Relaxed surfaces of TiSiAl2 (I4/mmm)

Miller indices refer to the conventional cell with roughly a = 3.7 Å, c = 8.6 Å. A slab's termination, or an adsorbate's site, needn't be the most stable one. Unless it was free, the lattice is the bulk crystal's, which may come from another functional.

A (112) slab (14 Al, 7 Si and 7 Ti atoms), relaxed in r2SCAN:
28
Lattice="5.0217 0 0 0 5.2647 0 0 0 28.1503" pbc="T T F"
Si 1.153 0 7.116
Al 3.834 1.331 7.269
Al 3.834 3.933 7.269
Ti 1.233 2.632 7.436
Al 2.446 1.309 9.548
Si 4.878 2.632 9.533
Al 2.446 3.956 9.548
Ti 4.947 0 9.608
Si 3.589 0 11.805
Al 1.111 1.32 11.821
Ti 3.619 2.632 11.837
Al 1.111 3.945 11.821
Ti 2.262 0 14.075
Al 4.773 1.314 14.075
Si 2.262 2.632 14.075
Al 4.773 3.951 14.075
Si 0.935 0 16.345
Al 3.413 1.32 16.329
Ti 0.905 2.632 16.313
Al 3.413 3.945 16.329
Ti 4.599 0 18.543
Al 2.078 1.309 18.603
Si 4.668 2.632 18.617
Al 2.078 3.956 18.603
Ti 3.291 2.632 20.714
Al 0.689 1.331 20.881
Al 0.689 3.933 20.881
Si 3.371 0 21.035

A (110) slab (24 Al, 12 Si and 12 Ti atoms), relaxed in r2SCAN:
48
Lattice="5.2647 0 0 0 8.553 0 0 0 30.4942" pbc="T T F"
Al 1.316 6.415 7.451
Al 3.949 6.415 7.451
Si 2.632 0.012 8.638
Si 0 4.264 8.638
Ti 2.632 4.361 8.814
Ti 0 8.468 8.814
Al 1.316 2.138 9.726
Al 3.949 2.138 9.726
Al 1.316 6.415 10.06
Al 3.949 6.415 10.06
Si 0 0.018 11.33
Si 2.632 4.259 11.33
Ti 0 4.283 11.369
Ti 2.632 8.546 11.369
Al 1.316 2.138 12.529
Al 3.949 2.138 12.529
Al 1.316 6.415 12.663
Al 3.949 6.415 12.663
Ti 0 0.001 13.943
Si 2.632 0.009 13.939
Si 0 4.267 13.939
Ti 2.632 4.276 13.943
Al 1.316 2.138 15.204
Al 3.949 2.138 15.204
Al 1.316 6.415 15.29
Al 3.949 6.415 15.29
Ti 2.632 -0.001 16.551
Ti 0 4.277 16.551
Si 2.632 4.286 16.555
Si 0 8.544 16.555
Al 1.316 2.138 17.831
Al 3.949 2.138 17.831
Al 1.316 6.415 17.965
Al 3.949 6.415 17.965
Ti 0 0.007 19.125
Ti 2.632 4.27 19.125
Si 0 4.294 19.165
Si 2.632 8.535 19.165
Al 1.316 2.138 20.434
Al 3.949 2.138 20.434
Al 1.316 6.415 20.768
Al 3.949 6.415 20.768
Ti 2.632 0.085 21.68
Ti 0 4.192 21.68
Si 2.632 4.289 21.857
Si 0 8.54 21.857
Al 1.316 2.138 23.043
Al 3.949 2.138 23.043

A (111) slab (36 Al, 18 Si and 18 Ti atoms), relaxed in r2SCAN:
72
Lattice="5.2647 0 0 0 17.8978 0 0 0 26.0216" pbc="T T F"
Al 1.319 6.341 7.413
Al 3.945 6.341 7.413
Si 0 3.794 7.854
Si 2.632 12.707 7.916
Ti 2.632 3.993 8.11
Ti 0 12.8 8.144
Al 1.338 1.621 8.544
Al 3.927 1.621 8.544
Al 1.303 10.483 8.578
Al 3.962 10.483 8.578
Si 2.632 8.155 8.969
Si 0 17.044 9.063
Ti 0 8.029 9.29
Ti 2.632 17.074 9.346
Al 1.318 14.692 9.618
Al 3.947 14.692 9.618
Al 1.315 5.661 9.913
Al 3.95 5.661 9.913
Si 2.632 3.198 10.498
Si 0 12.128 10.525
Ti 0 3.251 10.562
Ti 2.632 12.178 10.571
Al 1.31 0.857 11.089
Al 3.955 0.857 11.089
Al 1.327 9.768 11.15
Al 3.938 9.768 11.15
Si 2.632 16.29 11.727
Si 0 7.381 11.757
Ti 2.632 7.371 11.784
Ti 0 16.35 11.758
Al 1.311 13.94 12.292
Al 3.953 13.94 12.292
Al 1.32 4.953 12.417
Al 3.945 4.953 12.417
Si 0 2.539 13.011
Ti 2.632 2.539 13.011
Ti 0 11.488 13.011
Si 2.632 11.488 13.011
Al 1.32 0.124 13.604
Al 3.945 0.124 13.604
Al 1.311 9.035 13.729
Al 3.953 9.035 13.729
Ti 2.632 15.604 14.237
Ti 0 6.625 14.264
Si 2.632 6.685 14.295
Si 0 15.594 14.264
Al 1.31 4.22 14.932
Al 3.955 4.22 14.932
Al 1.327 13.207 14.872
Al 3.938 13.207 14.872
Ti 0 1.826 15.459
Si 2.632 1.879 15.523
Si 0 10.847 15.497
Ti 2.632 10.797 15.45
Al 1.315 17.314 16.109
Al 3.95 17.314 16.109
Al 1.318 8.283 16.404
Al 3.947 8.283 16.404
Ti 2.632 5.901 16.676
Ti 0 14.946 16.731
Si 0 5.931 16.959
Si 2.632 14.82 17.053
Al 1.303 12.492 17.443
Al 3.962 12.492 17.443
Al 1.338 3.457 17.477
Al 3.927 3.457 17.477
Ti 2.632 1.084 17.911
Ti 0 10.175 17.878
Si 2.632 10.268 18.106
Si 0 1.283 18.167
Al 1.319 16.634 18.608
Al 3.945 16.634 18.608

A (001) slab (8 Al, 4 Si and 4 Ti atoms), relaxed in r2SCAN with the first 8 atoms held:
16
Lattice="3.7227 0 0 0 3.7227 0 0 0 29.6677" pbc="T T F"
Al 1.861 0 11.626
Al 0 1.861 11.626
Ti 0 0 13.765
Si 1.861 1.861 13.765
Al 1.861 0 15.903
Al 0 1.861 15.903
Si 0 0 18.041
Ti 1.861 1.861 18.041
Al 1.861 0 7.336
Al 0 1.861 7.336
Si 0 0 9.395
Ti 1.861 1.861 9.481
Al 1.861 0 20.209
Al 0 1.861 20.209
Ti 0 0 22.331
Si 1.861 1.861 22.49
